Relaxed point defects in MgZnS2 (Pna21)

Each is one defect in a periodic cell, named by the atoms that it adds and removes. Nearby atoms may have rearranged, and its site needn't be the most stable one. Unless it was free, the lattice is the bulk crystal's, which may come from another functional.

S in place of one Mg atom (Mg15S33Zn16, charge +1, atomic moments summing to 0.7 μB), loosely relaxed in r2SCAN+rVV10:
64
Lattice="-6.751 -7.8167 6.3432 6.751 -7.8167 6.3432 -6.751 7.8167 6.3432" pbc="T T T"
S 0.603 -2.873 2.452
Zn -0.543 -0.99 3.193
S -0.521 -0.93 5.523
S -4.027 -6.801 5.599
S 2.72 -6.801 5.625
S -0.657 -4.932 5.602
S -4.021 1.066 5.592
S -3.866 -2.977 5.73
Zn -6.256 -6.867 6.35
Zn 0.508 -6.841 6.327
Zn 3.872 -4.899 6.345
Mg 0.573 -2.947 6.343
Zn -6.241 1.036 6.327
Zn -2.829 2.948 6.319
Zn -2.806 -5.05 6.443
Mg -2.756 -0.815 6.403
Mg -6.16 4.884 6.36
S -5.819 -2.859 6.547
S -2.784 -8.857 8.745
S -6.237 -6.919 8.683
S 0.496 -6.883 8.653
S -2.852 -4.878 8.743
S 3.871 -4.825 8.678
S -5.96 -2.857 8.684
S -6.229 0.957 8.666
S -2.879 2.985 8.651
S 0.562 -10.686 8.821
S 3.966 -8.864 8.837
S 0.608 -2.873 8.78
S -2.739 -0.994 8.816
Mg -7.346 -4.923 9.429
Zn -3.922 -10.752 9.509
Zn 2.76 -10.737 9.452
Zn -0.585 -8.756 9.506
Mg 2.772 -6.837 9.495
Mg -0.55 -4.879 9.538
Zn -0.507 -0.971 9.544
Zn -7.329 -0.867 9.489
Mg -3.956 1 9.539
Mg -7.346 2.958 9.5
Mg -3.969 -6.893 9.55
Zn -3.708 -2.924 9.598
S -3.909 -10.812 11.84
S -0.61 -8.579 11.797
S -10.645 -2.978 11.847
S -7.252 -0.959 11.803
S -0.718 -12.892 11.932
S -7.364 -4.916 11.879
S -3.909 -2.981 11.891
S -0.529 -0.961 11.869
S -4.015 -6.781 11.982
S -0.647 -4.887 11.973
Mg -9.55 -0.976 12.649
Mg -2.839 -8.803 12.675
Zn -6.235 -6.814 12.68
Zn -2.855 -4.896 12.721
Mg -6.195 -2.956 12.718
Mg -2.803 -0.958 12.711
S -6.261 -6.88 15.013
S -2.761 -8.864 15.116
S -2.902 -4.821 15.079
Mg -3.984 -6.865 15.838
Zn -3.933 -10.752 15.87
Mg -7.372 -4.891 15.876
